Relaxed surfaces of Sr2Ru3O8 (C2/m)

Miller indices refer to the conventional cell with roughly a = 11.5 Å, b = 6.4 Å, c = 5.3 Å, beta = 110.6°. A slab's termination, or an adsorbate's site, needn't be the most stable one. Unless it was free, the lattice is the bulk crystal's, which may come from another functional.

A (111) slab with H2O added as an adsorbate (2 H, 49 O, 18 Ru and 12 Sr atoms), relaxed in r2SCAN with the first 24 atoms held:
81
Lattice="6.5703 0 0 2.8336 16.2542 0 0 0 25.495" pbc="T T F"
O 2.062 6.524 6.982
O 3.486 14.653 6.987
O 1.803 3.487 7.449
O 3.224 11.615 7.451
O 6.021 4.976 7.569
O 7.443 13.105 7.571
O 2.153 0.821 7.663
O 3.567 8.948 7.658
Sr 4.303 3.264 7.785
Sr 5.723 11.394 7.787
Ru 0.37 0.086 7.864
Ru 1.785 8.211 7.86
Ru 1.215 5.208 8.117
Ru 2.636 13.336 8.12
Sr 4.732 6.934 8.497
Sr 6.152 15.061 8.499
O 6.02 1.657 8.57
O 7.439 9.784 8.566
Ru 1.304 2.218 8.857
O 7.167 6.994 8.861
Ru 2.722 10.344 8.856
O 8.588 15.122 8.864
O 3.087 5.236 8.993
O 4.509 13.361 8.995
O 3.108 2.557 9.811
O 0.936 4.049 9.782
O 4.527 10.687 9.811
O 2.358 12.177 9.785
O 1.055 1.339 10.728
Ru 2.817 4.42 10.719
O 2.475 9.473 10.727
Ru 4.237 12.546 10.724
O 4.798 7.742 10.797
O 6.22 15.869 10.8
Sr 7.375 7.735 11.194
Sr 8.784 15.859 11.197
O 4.623 4.918 11.302
O 6.044 13.049 11.314
Ru 2.823 1.435 11.495
Ru 4.244 9.56 11.499
O 2.507 6.073 11.714
O 3.93 14.207 11.713
Sr 6.317 3.266 11.86
Sr 7.743 11.391 11.873
O 2.302 3.266 12.209
O 3.73 11.396 12.218
O 4.584 1.534 12.325
Ru 4.309 6.583 12.308
O 6.012 9.659 12.309
Ru 5.726 14.711 12.312
O 2.52 0.317 13.197
O 6.203 6.99 13.224
O 3.952 8.437 13.196
O 7.612 15.127 13.245
O 4.072 5.755 14.015
O 5.475 13.892 14.025
Ru 4.314 0.658 14.14
Ru 5.751 8.782 14.129
O 6.541 3.886 14.208
O 7.968 12.039 14.212
O 6.201 1.145 14.484
Sr 2.397 4.097 14.502
O 7.633 9.28 14.473
Sr 3.818 12.203 14.538
Ru 5.946 5.751 14.87
Ru 7.359 13.878 14.896
Ru 5.318 2.73 15.19
Ru 6.738 10.862 15.186
O 3.478 2.033 15.282
O 4.906 10.141 15.276
Sr 4.227 15.841 15.266
O 1.104 5.98 15.442
Sr 2.844 7.712 15.368
O 5.391 7.541 15.521
O 2.531 14.127 15.464
O 6.764 15.67 15.542
O 6.441 12.517 16.026
O 5.043 4.393 16.072
H 4.067 5.42 17.029
O 3.411 6.104 17.317
H 2.68 5.622 17.714

A (111) slab with H2O added as an adsorbate (2 H, 49 O, 18 Ru and 12 Sr atoms), relaxed in r2SCAN with the first 24 atoms held:
81
Lattice="6.5703 0 0 2.8336 16.2542 0 0 0 25.495" pbc="T T F"
O 2.062 6.524 6.982
O 3.486 14.653 6.987
O 1.803 3.487 7.449
O 3.224 11.615 7.451
O 6.021 4.976 7.569
O 7.443 13.105 7.571
O 2.153 0.821 7.663
O 3.567 8.948 7.658
Sr 4.303 3.264 7.785
Sr 5.723 11.394 7.787
Ru 0.37 0.086 7.864
Ru 1.785 8.211 7.86
Ru 1.215 5.208 8.117
Ru 2.636 13.336 8.12
Sr 4.732 6.934 8.497
Sr 6.152 15.061 8.499
O 6.02 1.657 8.57
O 7.439 9.784 8.566
Ru 1.304 2.218 8.857
O 7.167 6.994 8.861
Ru 2.722 10.344 8.856
O 8.588 15.122 8.864
O 3.087 5.236 8.993
O 4.509 13.361 8.995
O 3.108 2.573 9.803
O 0.933 4.053 9.774
O 4.526 10.686 9.813
O 2.354 12.175 9.781
O 1.072 1.328 10.716
Ru 2.804 4.423 10.726
O 2.481 9.46 10.733
Ru 4.228 12.545 10.723
O 4.774 7.712 10.825
O 6.22 15.861 10.794
Sr 7.346 7.739 11.197
Sr 8.792 15.876 11.182
O 4.597 4.918 11.346
O 6.029 13.04 11.32
Ru 2.843 1.44 11.494
Ru 4.253 9.565 11.511
O 2.479 6.072 11.742
O 3.912 14.205 11.718
Sr 6.316 3.246 11.787
Sr 7.743 11.393 11.849
O 4.626 1.585 12.22
O 2.284 3.27 12.216
O 3.724 11.396 12.222
Ru 4.284 6.579 12.331
O 6.034 9.678 12.28
Ru 5.72 14.71 12.298
O 2.63 0.33 13.194
O 3.986 8.452 13.214
O 7.598 15.066 13.202
O 6.154 6.988 13.251
O 5.468 13.934 14.04
Ru 4.494 0.648 14.053
O 6.374 4.06 14.089
O 3.961 5.778 14.111
O 6.33 1.116 14.225
Ru 5.799 8.821 14.155
O 7.951 12.167 14.178
Sr 2.293 4.025 14.534
O 7.654 9.371 14.465
Sr 3.813 12.26 14.513
Ru 5.789 5.814 14.928
Ru 7.339 13.965 14.91
O 3.829 2.245 15.129
Sr 2.856 7.827 15.242
Ru 6.745 10.962 15.165
Ru 5.611 2.748 15.273
Sr 4.272 15.982 15.29
O 4.955 10.225 15.355
O 2.536 14.218 15.443
O 6.782 15.725 15.541
O 5.323 7.567 15.599
O 1.165 5.995 15.759
O 6.488 12.653 16.051
O 0.841 2.51 16.195
O 5.319 4.44 16.209
H 7.542 5.875 16.696
H 0.781 2.984 17.032

A (111) slab (48 O, 18 Ru and 12 Sr atoms, net moment 2 μB), relaxed in r2SCAN with the first 24 atoms held:
78
Lattice="6.5703 0 0 2.8336 16.2542 0 0 0 25.495" pbc="T T F"
O 2.062 6.524 6.982
O 3.486 14.653 6.987
O 1.803 3.487 7.449
O 3.224 11.615 7.451
O 6.021 4.976 7.569
O 7.443 13.105 7.571
O 2.153 0.821 7.663
O 3.567 8.948 7.658
Sr 4.303 3.264 7.785
Sr 5.723 11.394 7.787
Ru 0.37 0.086 7.864
Ru 1.785 8.211 7.86
Ru 1.215 5.208 8.117
Ru 2.636 13.336 8.12
Sr 4.732 6.934 8.497
Sr 6.152 15.061 8.499
O 6.02 1.657 8.57
O 7.439 9.784 8.566
Ru 1.304 2.218 8.857
O 7.167 6.994 8.861
Ru 2.722 10.344 8.856
O 8.588 15.122 8.864
O 3.087 5.236 8.993
O 4.509 13.361 8.995
O 3.11 2.568 9.81
O 0.932 4.05 9.777
O 4.527 10.693 9.813
O 2.353 12.177 9.78
O 1.073 1.332 10.727
Ru 2.804 4.423 10.72
O 2.478 9.466 10.729
Ru 4.228 12.55 10.723
O 4.785 7.733 10.802
O 6.227 15.869 10.797
Sr 7.351 7.748 11.188
Sr 8.779 15.875 11.188
O 4.602 4.925 11.325
O 6.032 13.05 11.311
Ru 2.846 1.441 11.506
Ru 4.251 9.571 11.508
O 2.481 6.079 11.722
O 3.918 14.218 11.706
Sr 6.304 3.254 11.818
Sr 7.734 11.393 11.841
O 2.287 3.27 12.213
O 3.717 11.403 12.222
O 4.622 1.553 12.288
Ru 4.286 6.592 12.308
O 6.027 9.679 12.279
Ru 5.72 14.719 12.296
O 2.588 0.323 13.2
O 6.152 6.985 13.234
O 3.978 8.452 13.207
O 7.596 15.104 13.243
O 4.017 5.778 14.048
O 5.438 13.907 14.021
O 6.423 4.005 14.144
Ru 4.401 0.68 14.155
Ru 5.786 8.813 14.152
O 7.922 12.156 14.167
O 7.644 9.369 14.443
O 6.255 1.209 14.502
Sr 2.345 4.102 14.476
Sr 3.786 12.213 14.524
Ru 5.883 5.823 14.914
Ru 7.304 13.95 14.91
Ru 5.33 2.809 15.225
Sr 2.797 7.764 15.239
Ru 6.729 10.941 15.159
Sr 4.217 15.857 15.224
O 3.577 2.132 15.317
O 1.096 6.024 15.418
O 4.945 10.204 15.36
O 2.495 14.166 15.463
O 5.309 7.546 15.573
O 6.703 15.677 15.573
O 6.45 12.628 16.036
O 5.131 4.518 16.102

A (111) slab with NH3 added as an adsorbate (3 H, 1 N, 48 O, 18 Ru and 12 Sr atoms, net moment 0.1 μB), relaxed in r2SCAN with the first 24 atoms held:
82
Lattice="6.5703 0 0 2.8336 16.2542 0 0 0 25.495" pbc="T T F"
O 2.062 6.524 6.982
O 3.486 14.653 6.987
O 1.803 3.487 7.449
O 3.224 11.615 7.451
O 6.021 4.976 7.569
O 7.443 13.105 7.571
O 2.153 0.821 7.663
O 3.567 8.948 7.658
Sr 4.303 3.264 7.785
Sr 5.723 11.394 7.787
Ru 0.37 0.086 7.864
Ru 1.785 8.211 7.86
Ru 1.215 5.208 8.117
Ru 2.636 13.336 8.12
Sr 4.732 6.934 8.497
Sr 6.152 15.061 8.499
O 6.02 1.657 8.57
O 7.439 9.784 8.566
Ru 1.304 2.218 8.857
O 7.167 6.994 8.861
Ru 2.722 10.344 8.856
O 8.588 15.122 8.864
O 3.087 5.236 8.993
O 4.509 13.361 8.995
O 3.113 2.556 9.798
O 0.937 4.047 9.781
O 4.527 10.676 9.814
O 2.359 12.171 9.788
O 1.064 1.305 10.711
Ru 2.816 4.412 10.714
O 2.472 9.451 10.727
Ru 4.24 12.537 10.728
O 4.783 7.712 10.817
O 6.224 15.829 10.811
Sr 7.368 7.71 11.197
Sr 8.789 15.833 11.209
O 4.615 4.91 11.328
O 6.041 13.016 11.354
Ru 2.823 1.41 11.476
Ru 4.237 9.548 11.496
Sr 6.321 3.251 11.844
O 2.495 6.041 11.764
O 3.924 14.176 11.753
Sr 7.746 11.37 11.861
O 2.294 3.24 12.181
O 3.726 11.378 12.218
O 4.618 1.56 12.276
Ru 4.305 6.564 12.336
O 6.005 9.644 12.307
Ru 5.728 14.7 12.337
O 2.481 0.308 13.158
O 6.19 6.989 13.241
O 3.946 8.433 13.205
O 7.599 15.162 13.28
Ru 4.311 0.731 14.049
O 4.063 5.761 14.082
Ru 5.748 8.785 14.127
O 5.485 13.96 14.104
O 6.423 3.948 14.161
O 7.961 12.089 14.197
Sr 2.317 4.143 14.403
O 7.641 9.3 14.44
O 6.231 1.22 14.536
Sr 3.827 12.255 14.507
Ru 5.945 5.758 14.913
Ru 7.372 13.873 14.925
O 3.479 2.138 15.101
O 4.906 10.178 15.248
Ru 6.74 10.869 15.17
Sr 4.213 15.913 15.237
Sr 2.825 7.744 15.276
Ru 5.339 2.718 15.387
O 1.128 6.018 15.448
O 2.526 14.162 15.508
O 5.373 7.571 15.555
O 6.757 15.747 15.728
O 6.467 12.508 16.044
O 5.236 4.431 16.171
H 7.312 16.124 16.436
N 5.005 1.784 17.128
H 4.056 1.982 17.443
H 5.623 2.166 17.838

A (111) slab with NH3 added as an adsorbate (3 H, 1 N, 48 O, 18 Ru and 12 Sr atoms, net moment 2.2 μB), relaxed in r2SCAN with the first 24 atoms held:
82
Lattice="6.5703 0 0 2.8336 16.2542 0 0 0 25.495" pbc="T T F"
O 2.062 6.524 6.982
O 3.486 14.653 6.987
O 1.803 3.487 7.449
O 3.224 11.615 7.451
O 6.021 4.976 7.569
O 7.443 13.105 7.571
O 2.153 0.821 7.663
O 3.567 8.948 7.658
Sr 4.303 3.264 7.785
Sr 5.723 11.394 7.787
Ru 0.37 0.086 7.864
Ru 1.785 8.211 7.86
Ru 1.215 5.208 8.117
Ru 2.636 13.336 8.12
Sr 4.732 6.934 8.497
Sr 6.152 15.061 8.499
O 6.02 1.657 8.57
O 7.439 9.784 8.566
Ru 1.304 2.218 8.857
O 7.167 6.994 8.861
Ru 2.722 10.344 8.856
O 8.588 15.122 8.864
O 3.087 5.236 8.993
O 4.509 13.361 8.995
O 3.116 2.556 9.796
O 0.935 4.044 9.779
O 4.525 10.674 9.819
O 2.361 12.17 9.792
O 1.085 1.296 10.711
Ru 2.81 4.412 10.711
O 2.467 9.454 10.737
Ru 4.245 12.539 10.723
O 4.764 7.707 10.832
O 6.26 15.849 10.802
Sr 7.357 7.71 11.202
Sr 8.806 15.831 11.195
O 4.602 4.913 11.339
O 6.057 13.023 11.313
Ru 2.852 1.415 11.474
Ru 4.228 9.55 11.507
O 3.957 14.196 11.733
Sr 6.295 3.239 11.805
O 2.472 6.027 11.783
Sr 7.743 11.377 11.878
O 2.281 3.225 12.163
O 3.727 11.388 12.22
O 4.636 1.537 12.303
O 5.996 9.646 12.33
Ru 5.762 14.697 12.313
Ru 4.286 6.564 12.35
O 2.58 0.312 13.165
O 6.164 6.998 13.247
O 3.93 8.435 13.219
O 7.652 15.146 13.284
O 5.5 13.898 14.039
Ru 4.384 0.711 14.118
O 6.345 3.933 14.126
O 4.043 5.758 14.107
Ru 5.734 8.788 14.148
O 7.949 12.085 14.224
Sr 2.265 4.166 14.341
O 7.614 9.307 14.493
Sr 3.807 12.223 14.524
O 6.242 1.154 14.637
Ru 5.921 5.758 14.921
Ru 7.364 13.92 14.932
O 3.516 2.225 15.059
Ru 6.721 10.901 15.201
Sr 4.251 15.806 15.172
Sr 2.805 7.745 15.285
O 4.895 10.166 15.289
Ru 5.332 2.757 15.399
O 1.117 6.006 15.439
O 2.529 14.137 15.535
O 5.357 7.562 15.575
O 6.747 15.768 15.592
O 6.444 12.542 16.06
O 5.337 4.43 16.265
H 4.535 0.731 16.884
N 4.869 1.664 17.182
H 4.122 2.143 17.673
H 5.645 1.569 17.824

A (111) slab with NH3 added as an adsorbate (3 H, 1 N, 48 O, 18 Ru and 12 Sr atoms), relaxed in r2SCAN with the first 24 atoms held:
82
Lattice="6.5703 0 0 2.8336 16.2542 0 0 0 25.495" pbc="T T F"
O 2.062 6.524 6.982
O 3.486 14.653 6.987
O 1.803 3.487 7.449
O 3.224 11.615 7.451
O 6.021 4.976 7.569
O 7.443 13.105 7.571
O 2.153 0.821 7.663
O 3.567 8.948 7.658
Sr 4.303 3.264 7.785
Sr 5.723 11.394 7.787
Ru 0.37 0.086 7.864
Ru 1.785 8.211 7.86
Ru 1.215 5.208 8.117
Ru 2.636 13.336 8.12
Sr 4.732 6.934 8.497
Sr 6.152 15.061 8.499
O 6.02 1.657 8.57
O 7.439 9.784 8.566
Ru 1.304 2.218 8.857
O 7.167 6.994 8.861
Ru 2.722 10.344 8.856
O 8.588 15.122 8.864
O 3.087 5.236 8.993
O 4.509 13.361 8.995
O 3.109 2.559 9.809
O 0.938 4.05 9.784
O 4.526 10.683 9.81
O 2.356 12.176 9.784
O 1.059 1.342 10.727
Ru 2.819 4.418 10.721
O 2.473 9.465 10.726
Ru 4.237 12.545 10.722
O 4.803 7.74 10.799
O 6.218 15.865 10.799
Sr 7.368 7.729 11.194
Sr 8.792 15.859 11.197
O 4.627 4.918 11.31
O 6.042 13.041 11.311
Ru 2.828 1.432 11.496
Ru 4.241 9.56 11.493
O 2.513 6.077 11.714
O 3.928 14.198 11.718
Sr 6.325 3.261 11.871
Sr 7.736 11.389 11.864
O 2.313 3.267 12.214
O 3.721 11.389 12.21
O 4.594 1.53 12.307
Ru 4.311 6.58 12.31
O 6.003 9.657 12.323
Ru 5.729 14.708 12.313
O 2.537 0.312 13.193
O 6.199 6.995 13.244
O 3.939 8.441 13.193
O 7.623 15.116 13.233
O 4.06 5.763 14.024
O 5.486 13.89 14.024
Ru 4.332 0.658 14.129
Ru 5.733 8.782 14.138
O 6.549 3.914 14.211
O 7.955 12.021 14.211
O 6.213 1.163 14.464
Sr 2.4 4.079 14.531
O 7.615 9.275 14.489
Sr 3.815 12.216 14.507
Ru 5.943 5.752 14.896
Ru 7.364 13.878 14.882
Ru 5.317 2.739 15.184
Ru 6.725 10.864 15.193
O 3.487 2.019 15.281
Sr 2.809 7.719 15.257
O 4.889 10.151 15.281
Sr 4.235 15.846 15.335
O 1.115 5.999 15.467
O 5.346 7.543 15.542
O 2.528 14.1 15.458
O 6.813 15.674 15.529
O 5.025 4.392 16.029
O 6.44 12.522 16.054
H 5.479 13.875 17.302
N 4.983 14.698 17.655
H 5.688 15.25 18.131
H 4.332 14.371 18.359

A (111) slab (48 O, 18 Ru and 12 Sr atoms), relaxed in r2SCAN with the first 24 atoms held:
78
Lattice="6.5703 0 0 2.8336 16.2542 0 0 0 25.495" pbc="T T F"
O 2.062 6.524 6.982
O 3.486 14.653 6.987
O 1.803 3.487 7.449
O 3.224 11.615 7.451
O 6.021 4.976 7.569
O 7.443 13.105 7.571
O 2.153 0.821 7.663
O 3.567 8.948 7.658
Sr 4.303 3.264 7.785
Sr 5.723 11.394 7.787
Ru 0.37 0.086 7.864
Ru 1.785 8.211 7.86
Ru 1.215 5.208 8.117
Ru 2.636 13.336 8.12
Sr 4.732 6.934 8.497
Sr 6.152 15.061 8.499
O 6.02 1.657 8.57
O 7.439 9.784 8.566
Ru 1.304 2.218 8.857
O 7.167 6.994 8.861
Ru 2.722 10.344 8.856
O 8.588 15.122 8.864
O 3.087 5.236 8.993
O 4.509 13.361 8.995
O 3.109 2.559 9.809
O 0.937 4.048 9.784
O 4.527 10.685 9.809
O 2.357 12.176 9.785
O 1.058 1.342 10.728
Ru 2.819 4.419 10.721
O 2.474 9.468 10.728
Ru 4.237 12.544 10.722
O 4.803 7.74 10.797
O 6.221 15.867 10.798
Sr 7.37 7.731 11.193
Sr 8.79 15.859 11.196
O 4.627 4.916 11.308
O 6.045 13.041 11.31
Ru 2.827 1.434 11.494
Ru 4.244 9.561 11.494
O 2.514 6.079 11.711
O 3.931 14.203 11.714
Sr 6.324 3.263 11.869
Sr 7.743 11.389 11.872
O 2.312 3.268 12.214
O 3.73 11.392 12.215
O 4.591 1.531 12.314
Ru 4.313 6.58 12.308
O 6.007 9.655 12.316
Ru 5.731 14.706 12.308
O 2.529 0.313 13.191
O 6.202 6.988 13.236
O 3.944 8.439 13.191
O 7.622 15.117 13.237
O 4.064 5.763 14.021
O 5.482 13.889 14.022
Ru 4.325 0.652 14.132
Ru 5.742 8.778 14.131
O 6.549 3.905 14.212
O 7.969 12.033 14.212
O 6.207 1.151 14.47
Sr 2.402 4.085 14.531
O 7.625 9.278 14.47
Sr 3.819 12.213 14.53
Ru 5.947 5.751 14.892
Ru 7.365 13.878 14.891
Ru 5.313 2.737 15.185
Ru 6.732 10.864 15.185
O 3.48 2.017 15.275
Sr 2.814 7.729 15.264
O 4.898 10.146 15.273
Sr 4.232 15.856 15.264
O 1.118 6.003 15.46
O 5.354 7.541 15.536
O 2.536 14.131 15.46
O 6.77 15.668 15.536
O 5.027 4.389 16.024
O 6.447 12.517 16.023
